Relaxed surfaces of GeSb4Te6S (P-3m1)

Miller indices refer to the conventional cell with roughly a = 4.3 Å, c = 24.5 Å. A slab's termination, or an adsorbate's site, needn't be the most stable one. Unless it was free, the lattice is the bulk crystal's, which may come from another functional.

A (0001) slab (1 Ge, 1 S, 4 Sb and 6 Te atoms), relaxed in r2SCAN+rVV10 with the first 6 atoms held:
12
Lattice="4.2438 0 0 -2.1219 3.6752 0 0 0 34.884" pbc="T T F"
Ge 0 0 12.63
Te 2.122 1.225 14.338
Sb 0 2.45 16.379
Te 0 0 18.12
Te 2.122 1.225 20.983
Sb 0 2.45 22.726
Te 0 0 7.238
Sb 2.122 1.225 8.93
Te 0 2.45 10.958
S 0 0 24.328
Sb 2.122 1.225 25.959
Te 0 2.45 27.653

A (0001) slab (2 Ge, 2 S, 8 Sb and 12 Te atoms), relaxed in r2SCAN+rVV10 with the first 13 atoms held:
24
Lattice="4.2438 0 0 -2.1219 3.6752 0 0 0 58.3511" pbc="T T F"
Te 0 0 18.12
Te 2.122 1.225 20.983
Sb 0 2.45 22.726
S 0 0 24.363
Sb 2.122 1.225 26.001
Te 0 2.45 27.744
Te 0 0 30.607
Sb 2.122 1.225 32.348
Te 0 2.45 34.389
Ge 0 0 36.097
Te 2.122 1.225 37.805
Sb 0 2.45 39.846
Te 0 0 41.587
Te 0 0 7.307
Sb 2.122 1.225 9
Te 0 2.45 11.025
Ge 0 0 12.7
Te 2.122 1.225 14.391
Sb 0 2.45 16.409
Te 2.122 1.225 44.65
Sb 0 2.45 46.366
S 0 0 47.971
Sb 2.122 1.225 49.6
Te 0 2.45 51.297
